Relaxed crystal structures

CsCo2Se2 (I4/mmm), relaxed in PBEsol:
{"group": "I4/mmm", "cell": {"a": 3.833, "c": 14.216}, "sites": [["Cs", "2a", 0, 0, 0], ["Co", "4d", 0, 0.5, 0.25], ["Se", "4e", 0, 0, 0.3408]]}

Ac5CoSe4 (R-3m), relaxed in PBEsol:
{"group": "R-3m", "cell": {"a": 4.284, "c": 56.197}, "sites": [["Co", "3a", 0, 0, 0], ["Ac", "6c", 0, 0, 0.3053], ["Ac", "6c", 0, 0, 0.1], ["Ac", "3b", 0, 0, 0.5], ["Se", "6c", 0, 0, 0.4003], ["Se", "6c", 0, 0, 0.2003]]}
